Relaxed surfaces of Bi3Ga5O12 (P1)

Miller indices refer to the conventional cell with roughly a = 8.5 Å, b = 11.9 Å, c = 7.9 Å, alpha = 90.0°, beta = 89.6°, gamma = 90.0°. A slab's termination, or an adsorbate's site, needn't be the most stable one. Unless it was free, the lattice is the bulk crystal's, which may come from another functional.

A (010) slab (9 Bi, 15 Ga and 36 O atoms), relaxed in r2SCAN with the first 20 atoms held:
60
Lattice="7.9136 0 0 0.0736 8.3906 0 0 0 26.3848" pbc="T T F"
Ga 3.989 0.117 11.638
Ga 0.069 4.34 11.637
O 2.972 1.83 11.721
O 6.945 2.579 11.693
O 1.075 6.078 11.713
O 5.099 6.802 11.754
Bi 1.315 1.505 13.051
Bi 5.412 2.863 13.103
Bi 2.665 5.758 13.087
O 2.874 7.885 13.113
O 5.145 0.693 13.192
O 1.215 3.721 13.165
O 6.804 4.905 13.165
Bi 6.603 7.083 13.254
O 2.71 1.622 14.572
O 6.949 2.643 14.599
O 1.188 6.055 14.638
Ga 3.913 0.128 14.698
Ga 0.056 4.354 14.691
O 5.022 6.796 14.69
O 4.983 0.499 7.242
O 6.979 4.686 7.235
Bi 5.057 2.562 7.407
Bi 6.943 6.741 7.423
O 3.459 2.152 8.699
O 6.79 2.45 8.674
O 0.643 6.266 8.688
O 5.223 6.635 8.709
Ga 7.735 4.174 8.85
Ga 4.31 8.368 8.85
O 1.096 3.567 10.078
O 3.039 7.726 10.055
Ga 6.863 1.433 10.244
Ga 2.865 2.993 10.239
Ga 1.261 7.17 10.183
O 5.175 0.734 10.275
O 6.788 4.911 10.277
Ga 5.117 5.652 10.318
O 0.247 0.263 10.576
O 3.846 4.443 10.73
O 7.796 8.35 15.544
Bi 3.308 3.213 16.035
O 4.905 1.224 16.065
Ga 6.773 1.422 16.068
O 1.238 3.71 16.053
Ga 1.216 7.226 16.079
O 2.951 7.827 16.141
O 6.823 5.024 16.26
Ga 5.364 6.195 16.511
O 3.922 5.183 17.239
Ga 0.222 4.424 17.465
Ga 3.887 0.243 17.557
O 7.429 2.274 17.574
O 1.058 6.184 17.634
O 2.91 1.99 17.725
O 5.421 7.513 17.744
Bi 1.098 1.821 18.9
Bi 2.781 5.952 18.89
O 2.855 8.044 18.95
O 1.024 3.909 19.051

A (100) slab (18 Bi, 30 Ga and 72 O atoms), relaxed in r2SCAN with the first 71 atoms held:
120
Lattice="7.9136 0 0 -0.0266 11.8698 0 0 0 32.7188" pbc="T T F"
Bi 2.638 2.958 11.481
Bi 2.675 8.854 11.561
Ga 5.236 11.55 11.647
O 1.162 1.402 11.752
O 1.049 4.326 11.825
O 1.023 7.358 11.859
O 1.047 10.248 11.874
O 4.995 1.338 12.492
O 5.073 4.273 12.548
O 5.06 7.313 12.549
Bi 6.577 2.769 12.804
Ga 1.25 5.847 12.905
Bi 6.728 8.614 12.929
O 5.375 10.246 12.921
Ga 1.246 11.786 12.921
O 2.995 5.815 13.494
O 3.004 11.645 13.476
O 2.847 2.896 13.607
O 2.906 8.777 13.769
O 0.01 0.1 14.216
Ga 3.96 1.3 14.214
Ga 4.036 4.361 14.255
O 0.12 5.893 14.317
Ga 4.052 7.222 14.3
Ga 4.084 10.258 14.373
O 5.193 2.797 14.804
O 5.24 8.67 14.94
O 5.103 5.769 15.053
O 4.987 11.785 15.222
Bi 1.362 2.924 15.619
Ga 6.803 11.714 15.64
O 2.757 1.401 15.711
Ga 6.835 5.805 15.659
Bi 1.483 8.686 15.796
O 3.019 4.248 15.966
O 3.036 7.253 16.071
O 3.055 10.146 16.087
O 6.996 1.356 16.731
O 6.992 4.264 16.716
O 6.958 10.186 16.746
O 7.051 7.277 16.778
Bi 5.459 2.849 16.976
Ga 2.907 5.707 17.117
Bi 5.453 8.684 17.099
Bi 3.187 11.842 17.353
O 1.181 5.722 17.739
O 1.128 11.633 17.719
O 1.262 2.772 17.833
O 1.292 8.707 17.952
Ga 0.103 1.236 18.439
Ga 0.116 4.289 18.478
O 4.08 5.439 18.476
Ga 0.134 7.152 18.521
Ga 0.092 10.21 18.536
O 6.851 2.752 19.017
O 4.052 10.574 18.981
O 6.871 8.687 19.118
O 6.965 5.705 19.22
O 6.932 11.665 19.213
Bi 2.712 2.816 19.871
Ga 5.246 5.652 19.853
Bi 2.748 8.712 19.951
Ga 5.31 11.408 20.036
O 1.236 1.26 20.141
O 1.123 4.184 20.214
O 1.096 7.216 20.249
O 1.121 10.106 20.264
O 5.069 1.196 20.881
O 5.146 4.131 20.937
O 5.134 7.171 20.938
Bi 6.65 2.627 21.193
O 2.481 1.423 7.098
Bi 1.508 3.164 7.193
Bi 1.984 8.612 7.478
O 3.11 10.288 7.643
O 3.034 4.39 7.754
O 3.302 7.399 8.412
Bi 3.075 0.122 8.779
Ga 2.778 5.736 8.946
O 0.96 2.898 9.305
O 0.872 5.839 9.259
O 0.929 11.757 9.277
O 0.953 8.818 9.353
Ga 0.059 1.354 10.166
Ga 7.89 4.38 10.191
Ga 0.006 7.282 10.223
Ga 0.034 10.302 10.233
O 6.784 2.828 10.635
O 3.518 5.372 10.57
O 6.688 5.825 10.613
O 6.765 11.756 10.637
O 6.809 8.795 10.75
O 3.754 10.899 10.744
Ga 5.034 5.782 11.462
Ga 1.178 5.704 21.318
Bi 6.932 8.426 21.325
O 5.39 10.063 21.307
Ga 1.174 11.676 21.311
O 2.923 2.704 22.031
O 2.856 5.652 22.094
O 2.945 8.647 22.11
O 2.833 11.558 22.131
O 7.602 0.297 22.171
O 7.584 6.082 22.241
Ga 4.019 1.14 22.545
Ga 4.062 4.182 22.546
Ga 4.06 7.096 22.581
Ga 4.096 10.089 22.683
O 4.996 2.613 23.384
O 4.924 5.595 23.494
O 4.877 11.606 23.575
O 4.841 8.515 23.658
Ga 6.788 11.617 23.72
Ga 6.804 5.644 23.835
O 7.317 9.888 24.039
O 7.358 3.97 24.295
O 7.105 0.985 25.033
O 7.084 6.959 25.059
Bi 6.078 2.706 25.251
Bi 6.17 8.739 25.297

A (101) slab (18 Bi, 30 Ga and 72 O atoms), relaxed in r2SCAN with the first 49 atoms held:
120
Lattice="11.4834 0 0 0.1287 11.8691 0 0 0 25.5903" pbc="T T F"
O 10.409 3.068 10.689
O 1.489 7.593 10.663
O 10.401 0.09 10.803
O 10.457 6.049 10.822
Ga 3.502 10.541 10.983
O 1.481 1.62 11.149
Ga 9.19 1.561 11.122
Ga 3.429 4.62 11.119
Ga 9.189 4.619 11.138
Ga 3.442 7.481 11.072
Ga 9.205 7.481 11.091
O 5.416 10.416 11.126
Ga 9.224 10.534 11.05
Ga 3.423 1.584 11.196
O 7.869 0.154 11.324
O 7.92 6.065 11.367
O 5.389 7.57 11.497
O 7.97 9.015 11.485
O 5.38 1.673 11.615
O 7.963 3.079 11.598
O 5.416 4.565 11.586
Bi 0.667 9.109 11.934
Bi 0.583 3.264 12.14
Ga 6.288 6.101 12.203
O 3.074 9.052 12.289
O 3.408 0.059 12.439
O 3.067 3.178 12.426
O 3.28 6.077 12.398
Bi 6.322 11.837 12.578
O 9.793 4.55 13.021
O 9.788 7.582 13.012
O 9.693 10.508 13.039
O 9.752 1.661 13.054
Ga 10.361 0.117 13.916
Ga 10.421 6.056 13.899
Bi 8.469 8.968 13.936
O 0.813 11.78 13.879
Bi 8.429 3.072 14.027
O 0.74 5.987 14.037
O 6.483 6.37 13.988
Bi 4.478 8.986 13.967
Ga 2.474 0.144 14.051
Bi 4.5 3.149 14.056
Ga 2.539 6.053 14.077
O 6.808 1.231 14.321
O 3.195 1.665 14.917
O 3.223 7.587 14.912
O 3.268 10.494 14.92
O 3.191 4.574 15.002
O 3.783 4.657 7.191
O 3.779 10.606 7.225
O 4.488 1.728 7.474
O 4.668 7.629 7.509
Bi 3.015 8.827 7.792
Bi 2.939 2.967 7.932
Ga 4.413 0.063 8.201
Ga 4.507 5.953 8.208
O 0.092 6.824 8.366
Bi 10.369 8.526 8.362
Bi 10.339 2.73 8.482
O 0.24 1.176 8.575
O 6.251 11.37 8.568
O 6.161 5.373 8.795
Ga 7.739 0.004 8.99
Ga 7.816 5.892 9.027
O 8.631 1.599 9.137
O 8.632 7.501 9.078
O 8.835 10.384 9.173
O 8.764 4.407 9.25
O 3.434 0.223 9.811
O 3.545 6.039 9.809
O 3.79 8.986 9.777
O 3.814 3.114 9.932
Bi 6.219 8.942 9.934
Ga 0.609 6.13 9.999
Ga 0.626 0.318 10.149
Bi 6.231 3.165 10.169
O 10.478 8.907 10.504
O 1.415 4.56 10.625
O 1.515 10.539 10.593
O 9.602 6.134 15.533
O 9.95 9.112 15.466
O 9.565 0.262 15.566
O 9.875 3.071 15.638
Bi 0.965 9.198 15.673
Bi 0.873 2.945 15.845
Ga 6.601 6.162 15.823
Ga 6.687 0.411 15.984
O 7.595 10.619 16.322
O 7.525 4.681 16.457
O 7.567 7.59 16.52
O 4.998 9.046 16.515
O 4.982 0.167 16.696
O 4.955 3.137 16.681
Ga 3.691 1.617 16.84
O 4.94 6.11 16.774
Ga 3.662 7.575 16.824
Ga 3.774 10.578 16.785
Ga 9.634 10.645 16.811
O 0.148 4.547 16.872
Ga 3.636 4.615 16.871
Ga 9.661 4.7 16.892
Ga 9.686 7.613 16.871
O 0.176 7.76 16.902
O 7.551 1.632 17.033
O 0.134 10.59 16.956
Ga 9.532 1.682 17.067
O 2.585 9.102 17.234
O 0.019 1.743 17.311
O 2.524 3.094 17.298
O 2.579 0.161 17.412
O 2.498 6.113 17.489
Ga 0.589 6.144 17.568
Bi 6.996 9.177 17.756
O 9.149 9.132 17.939
Bi 6.972 3.38 18.006
O 9.12 3.329 18.124
O 10.14 6.169 18.09
O 9.713 0.131 18.207
Bi 0.443 0.07 18.461

A (001) slab (18 Bi, 30 Ga and 72 O atoms), relaxed in r2SCAN with the first 60 atoms held:
120
Lattice="8.3909 0 0 0.2012 11.8681 0 0 0 31.6042" pbc="T T F"
Bi 5.831 2.941 12.42
Bi 5.85 8.837 12.371
O 1.716 10.323 12.45
O 8.042 2.981 12.632
Ga 3.051 5.994 12.597
O 7.979 8.864 12.562
O 7.701 0.119 12.739
O 1.979 4.466 12.739
O 7.818 5.948 12.717
O 1.925 7.472 12.716
O 1.946 1.574 12.763
Bi 3.386 11.724 12.888
O 4.842 1.098 13.737
Ga 0.221 7.391 13.748
Ga 0.231 10.451 13.666
Ga 0.24 1.493 13.808
Ga 0.218 4.53 13.77
O 4.424 6.242 13.758
O 6.909 10.446 14.716
O 1.272 11.822 14.707
O 6.865 4.47 14.793
O 1.005 5.972 14.811
O 6.916 7.51 14.799
Ga 5.807 6.007 14.912
O 0.807 8.948 14.896
Ga 5.893 0.249 14.987
O 0.844 3.073 14.956
O 7.191 1.532 15.112
Bi 3.004 3.023 15.15
Bi 2.98 8.86 15.143
Bi 7.211 9.013 16.298
Ga 1.505 0.021 16.519
O 5.035 2.989 16.55
Bi 7.238 3.166 16.461
Ga 1.625 5.929 16.538
O 5.034 8.924 16.517
O 5.08 0.009 16.617
O 5.188 5.968 16.636
O 2.639 1.53 16.661
O 2.721 4.439 16.748
O 2.709 7.453 16.682
O 2.773 10.359 16.68
O 0.289 11.66 17.626
Ga 4.437 1.479 17.693
Ga 4.474 4.536 17.728
O 0.292 5.866 17.748
Ga 4.48 7.399 17.705
Ga 4.493 10.452 17.685
O 3.605 0.071 18.739
O 6.176 1.555 18.707
O 6.209 4.445 18.676
O 6.226 7.477 18.695
O 3.726 5.982 18.779
O 6.204 10.402 18.802
Ga 7.198 0 18.9
O 3.889 2.993 18.895
Ga 7.283 5.939 18.891
O 3.87 8.929 18.853
Bi 1.656 8.815 18.972
Bi 1.735 3.051 19.104
Bi 3.148 8.84 7.323
Bi 2.994 2.839 7.364
O 4.785 2.808 8.415
O 2.143 7.469 8.433
O 4.886 8.774 8.448
O 2.03 1.562 8.618
O 4.953 5.9 8.63
O 2.611 4.33 8.722
O 2.697 10.305 8.712
O 5.132 11.813 8.694
Ga 1.994 5.929 9.363
Ga 1.992 11.84 9.451
Ga 4.623 4.387 9.595
Ga 4.614 10.343 9.642
Ga 4.627 1.397 9.743
Ga 4.693 7.323 9.732
O 0.354 11.372 9.953
O 0.406 5.522 10.053
O 3.262 0.11 10.722
O 3.37 6.058 10.729
O 6.095 4.44 10.805
O 6.227 7.398 10.828
O 3.876 8.874 10.832
O 6.144 1.491 10.857
O 3.881 2.955 10.854
Ga 7.279 5.841 10.965
Bi 1.599 8.806 11.044
O 6.048 10.44 10.99
Ga 7.35 11.799 11
Bi 1.677 3.054 11.154
O 1.806 10.456 20.187
Bi 5.883 3 20.343
Bi 5.925 8.873 20.281
Ga 3.163 6.066 20.512
O 2.054 4.564 20.586
O 1.985 7.502 20.646
O 8.102 8.86 20.561
O 2.084 1.654 20.653
O 7.612 5.881 20.748
O 8.186 2.982 20.77
O 7.751 11.807 20.788
Bi 3.46 11.777 20.871
O 5.001 1.236 21.536
O 4.602 6.284 21.555
Ga 0.577 10.496 21.561
Ga 0.56 4.593 21.729
Ga 0.439 7.509 21.809
Ga 0.654 1.644 21.964
Ga 6.245 5.957 22.124
Ga 6.347 0.295 22.232
O 1.491 11.856 22.482
O 0.816 6.039 22.817
O 6.832 7.581 22.785
O 0.648 9.155 22.948
O 6.334 10.499 22.923
O 6.554 4.361 22.951
O 0.949 3.217 23.098
O 7.4 1.442 23.221
Bi 7.295 9.105 24.075
Bi 7.627 3.231 24.262
